Relaxed structures: Immm K2PtS2(011) on Pnma Nd2S3(100)

6 cells of K2PtS2(011) on 2 of Nd2S3(100), with [3-11] along [010]; the film is strained by +4.2% and −4.1% in the plane and +0.4% along its normal. The learned potential PET-MAD placed the film on the substrate, for up to three pairs of terminations. DFT then relaxed up to 6 Å on each side of the interface, with the rest of the substrate held and the rest of the film rigid, and the same atoms of each slab alone.

The interface (48 K, 48 Nd, 24 Pt and 120 S atoms), relaxed in r2SCAN+rVV10:
240
Lattice="8.0874 0 0 0 15.6202 0 0 0 60.48" pbc="T T F"
S 1.01 9.931 7.778
S 5.054 9.931 7.778
S 3.029 14.542 8.29
S 7.073 14.542 8.29
S 1.015 3.227 8.64
S 5.059 3.227 8.64
Nd 1.007 12.523 8.792
Nd 5.051 12.523 8.792
Nd 3.033 8.676 9.294
Nd 7.077 8.676 9.294
Nd 1.01 0.671 9.6
Nd 5.053 0.671 9.6
S 1.01 6.68 9.926
S 5.053 6.68 9.926
Nd 3.034 4.405 10.167
Nd 7.078 4.405 10.167
S 3.034 11.309 10.414
S 7.078 11.309 10.414
S 3.031 1.632 11.359
S 7.075 1.632 11.359
S 1.013 13.93 11.495
S 5.057 13.93 11.495
S 3.032 8.778 12.305
S 7.076 8.778 12.305
S 1.012 4.423 12.5
S 5.055 4.423 12.5
Nd 1.011 10.986 12.548
Nd 5.054 10.986 12.548
Nd 3.033 14.932 13.213
Nd 7.077 14.932 13.213
Nd 1.011 7.121 13.488
Nd 5.055 7.121 13.488
Nd 3.033 3.189 14.168
Nd 7.077 3.189 14.168
S 3.033 12.198 14.157
S 7.077 12.198 14.157
S 1.011 1.05 14.302
S 5.055 1.05 14.302
S 3.033 6.103 15.179
S 7.077 6.103 15.179
S 1.011 9.517 15.317
S 5.055 9.517 15.317
S 3.033 14.57 16.194
S 7.077 14.57 16.194
S 1.011 3.422 16.339
S 5.055 3.422 16.339
Nd 1.011 12.431 16.328
Nd 5.055 12.431 16.328
Nd 3.033 8.499 17.008
Nd 7.077 8.499 17.008
Nd 1.011 0.689 17.227
Nd 5.055 0.689 17.227
Nd 3.033 4.621 17.907
Nd 7.077 4.621 17.907
S 3.033 11.232 17.896
S 7.077 11.232 17.896
S 1.011 6.76 18.041
S 5.055 6.76 18.041
S 3.033 1.707 18.918
S 7.077 1.707 18.918
S 1.011 13.913 19.056
S 5.055 13.913 19.056
S 3.033 8.86 19.933
S 7.077 8.86 19.933
S 1.011 4.388 20.078
S 5.055 4.388 20.078
Nd 1.011 10.999 20.067
Nd 5.055 10.999 20.067
Nd 3.033 14.931 20.747
Nd 7.077 14.931 20.747
Nd 1.011 7.121 20.966
Nd 5.055 7.121 20.966
Nd 3.033 3.189 21.646
Nd 7.077 3.189 21.646
S 3.033 12.198 21.635
S 7.077 12.198 21.635
S 1.011 1.05 21.78
S 5.055 1.05 21.78
S 3.033 6.103 22.657
S 7.077 6.103 22.657
S 1.011 9.517 22.795
S 5.055 9.517 22.795
S 3.033 14.57 23.672
S 7.077 14.57 23.672
S 1.011 3.422 23.817
S 5.055 3.422 23.817
Nd 1.011 12.431 23.806
Nd 5.055 12.431 23.806
Nd 3.033 8.499 24.486
Nd 7.077 8.499 24.486
Nd 1.006 0.691 24.654
Nd 5.064 0.691 24.659
Nd 3.034 4.624 25.358
Nd 7.08 4.594 25.387
S 7.079 11.202 25.45
S 3.034 11.177 25.467
S 1.017 6.824 25.604
S 5.044 6.842 25.61
S 3.03 1.681 26.35
S 7.088 1.679 26.346
S 1.068 13.987 26.543
S 5.012 13.984 26.536
S 0.923 4.259 27.503
S 5.161 4.289 27.493
Nd 5.073 11.24 27.724
Nd 0.989 11.256 27.722
S 7.088 9.01 28.005
S 2.992 8.994 28.087
Nd 7.076 15.033 28.106
Nd 3.042 14.938 28.294
Nd 1.01 6.922 28.477
Nd 5.031 6.972 28.49
Nd 3.065 3.046 28.831
S 7.059 12.509 29.248
S 3.049 12.386 29.316
Nd 7.073 3.159 29.369
S 5.097 1.058 29.466
S 1.029 1.085 29.589
S 3.038 5.61 29.88
S 7.043 5.881 30.058
K 4.815 12.857 32.126
K 2.069 10.421 32.175
K 7.449 15.465 32.312
K 4.753 5.246 32.466
K 7.403 7.767 32.507
K 2.005 2.466 32.562
S 6.972 3 32.619
S 4.298 0.269 32.892
S 1.636 5.551 32.929
S 4.291 8.223 32.855
S 7.054 10.765 32.939
S 1.654 13.376 32.943
Pt 5.08 2.223 33.99
Pt 7.786 4.847 34.048
Pt 2.375 7.476 34.113
Pt 5.08 10.088 34.117
Pt 7.786 12.679 34.146
Pt 2.393 15.266 34.169
S 5.82 4.131 35.236
S 3.211 1.592 35.33
S 0.427 6.716 35.336
S 3.109 9.411 35.301
S 5.822 11.997 35.34
S 0.414 14.616 35.348
K 8.063 2.038 35.833
K 2.692 12.445 35.843
K 5.383 15.025 35.843
K 2.7 4.642 35.883
K 5.356 7.241 35.851
K 8.083 9.841 35.854
K 1.962 0.111 37.976
K 4.658 2.714 37.976
K 7.354 5.318 37.976
K 1.962 7.921 37.976
K 4.658 10.524 37.976
K 7.354 13.128 37.976
S 6.888 0.562 38.515
S 1.497 3.165 38.515
S 4.192 5.769 38.515
S 6.888 8.372 38.515
S 1.497 10.975 38.515
S 4.192 13.579 38.515
Pt 7.613 2.494 39.723
Pt 2.221 5.097 39.723
Pt 4.917 7.7 39.723
Pt 7.613 10.304 39.723
Pt 2.221 12.907 39.723
Pt 4.917 15.51 39.723
S 5.639 1.824 40.929
S 0.247 4.428 40.929
S 2.943 7.031 40.929
S 5.639 9.634 40.929
S 0.247 12.238 40.929
S 2.943 14.841 40.929
K 2.473 2.275 41.473
K 5.169 4.879 41.473
K 7.865 7.482 41.473
K 2.473 10.085 41.473
K 5.169 12.689 41.473
K 7.865 15.292 41.473
K 4.402 0.359 43.622
K 7.097 2.962 43.622
K 1.706 5.566 43.622
K 4.402 8.169 43.622
K 7.097 10.772 43.622
K 1.706 13.376 43.622
S 1.24 0.81 44.161
S 3.936 3.413 44.161
S 6.632 6.016 44.161
S 1.24 8.62 44.161
S 3.936 11.223 44.161
S 6.632 13.826 44.161
Pt 7.356 0.138 45.369
Pt 1.965 2.741 45.369
Pt 4.661 5.345 45.369
Pt 7.356 7.948 45.369
Pt 1.965 10.551 45.369
Pt 4.661 13.155 45.369
S 8.078 2.072 46.575
S 2.687 4.675 46.575
S 5.383 7.279 46.575
S 8.078 9.882 46.575
S 2.687 12.485 46.575
S 5.383 15.089 46.575
K 4.913 2.523 47.12
K 7.609 5.126 47.12
K 2.217 7.73 47.12
K 4.913 10.333 47.12
K 7.609 12.936 47.12
K 2.217 15.54 47.12
K 6.901 0.586 49.216
K 1.509 3.189 49.216
K 4.205 5.792 49.216
K 6.901 8.396 49.216
K 1.509 10.999 49.216
K 4.205 13.602 49.216
S 3.752 1.043 49.766
S 6.448 3.646 49.766
S 1.056 6.25 49.766
S 3.752 8.853 49.766
S 6.448 11.456 49.766
S 1.056 14.06 49.766
Pt 1.794 0.367 50.976
Pt 4.49 2.97 50.976
Pt 7.186 5.573 50.976
Pt 1.794 8.177 50.976
Pt 4.49 10.78 50.976
Pt 7.186 13.383 50.976
S 2.562 2.26 52.215
S 5.258 4.863 52.215
S 7.954 7.467 52.215
S 2.562 10.07 52.215
S 5.258 12.673 52.215
S 7.954 15.277 52.215
K 4.874 0.102 52.633
K 7.569 2.705 52.633
K 2.178 5.309 52.633
K 4.874 7.912 52.633
K 7.569 10.515 52.633
K 2.178 13.119 52.633

The strained slab of Immm K2PtS2(011) alone (48 K, 24 Pt and 48 S atoms), relaxed in r2SCAN+rVV10:
120
Lattice="8.0874 0 0 0 15.6202 0 0 0 33.6" pbc="T T F"
K 2.041 2.509 6.742
K 4.737 5.111 6.742
K 7.433 7.716 6.741
K 2.041 10.318 6.744
K 4.736 12.921 6.741
K 7.433 15.525 6.741
S 4.342 0.345 7.108
S 7.039 2.948 7.108
S 1.646 5.552 7.109
S 4.343 8.155 7.11
S 7.038 10.758 7.108
S 1.646 13.362 7.109
Pt 5.108 2.242 8.353
Pt 7.803 4.845 8.353
Pt 2.411 7.448 8.353
Pt 5.108 10.052 8.353
Pt 7.803 12.655 8.353
Pt 2.412 15.259 8.353
S 3.155 1.562 9.577
S 5.851 4.165 9.577
S 0.458 6.769 9.577
S 3.155 9.371 9.578
S 5.85 11.976 9.577
S 0.459 14.578 9.576
K 0.001 2.025 10.123
K 2.697 4.63 10.125
K 5.39 7.23 10.124
K 8.086 9.836 10.124
K 2.697 12.439 10.123
K 5.391 15.042 10.123
K 1.993 0.09 12.231
K 4.689 2.694 12.231
K 7.385 5.297 12.231
K 1.993 7.9 12.231
K 4.689 10.504 12.231
K 7.385 13.107 12.231
S 6.919 0.541 12.771
S 1.527 3.144 12.771
S 4.223 5.748 12.771
S 6.919 8.351 12.771
S 1.527 10.954 12.771
S 4.223 13.558 12.771
Pt 7.644 2.473 13.978
Pt 2.252 5.076 13.978
Pt 4.948 7.679 13.978
Pt 7.644 10.283 13.978
Pt 2.252 12.886 13.978
Pt 4.948 15.489 13.978
S 5.67 1.803 15.184
S 0.278 4.407 15.184
S 2.974 7.01 15.184
S 5.67 9.613 15.184
S 0.278 12.217 15.184
S 2.974 14.82 15.184
K 2.504 2.254 15.729
K 5.2 4.858 15.729
K 7.896 7.461 15.729
K 2.504 10.064 15.729
K 5.2 12.668 15.729
K 7.896 15.271 15.729
K 4.432 0.338 17.878
K 7.128 2.941 17.878
K 1.736 5.545 17.878
K 4.432 8.148 17.878
K 7.128 10.752 17.878
K 1.736 13.355 17.878
S 1.271 0.789 18.417
S 3.967 3.392 18.417
S 6.662 5.995 18.417
S 1.271 8.599 18.417
S 3.967 11.202 18.417
S 6.662 13.806 18.417
Pt 7.387 0.117 19.625
Pt 1.996 2.72 19.625
Pt 4.691 5.324 19.625
Pt 7.387 7.927 19.625
Pt 1.996 10.531 19.625
Pt 4.691 13.134 19.625
S 0.021 2.051 20.831
S 2.717 4.654 20.831
S 5.413 7.258 20.831
S 0.021 9.861 20.831
S 2.717 12.464 20.831
S 5.413 15.068 20.831
K 4.943 2.502 21.375
K 7.639 5.106 21.375
K 2.248 7.709 21.375
K 4.943 10.312 21.375
K 7.639 12.916 21.375
K 2.248 15.519 21.375
K 6.931 0.565 23.471
K 1.54 3.168 23.471
K 4.235 5.772 23.471
K 6.931 8.375 23.471
K 1.54 10.978 23.471
K 4.235 13.582 23.471
S 3.783 1.022 24.021
S 6.479 3.626 24.021
S 1.087 6.229 24.021
S 3.783 8.832 24.021
S 6.479 11.436 24.021
S 1.087 14.039 24.021
Pt 1.825 0.346 25.232
Pt 4.52 2.949 25.232
Pt 7.216 5.553 25.232
Pt 1.825 8.156 25.232
Pt 4.52 10.759 25.232
Pt 7.216 13.363 25.232
S 2.593 2.239 26.47
S 5.289 4.842 26.47
S 7.985 7.446 26.47
S 2.593 10.049 26.47
S 5.289 12.652 26.47
S 7.985 15.256 26.47
K 4.904 0.081 26.889
K 7.6 2.684 26.889
K 2.209 5.288 26.889
K 4.904 7.891 26.889
K 7.6 10.495 26.889
K 2.209 13.098 26.889
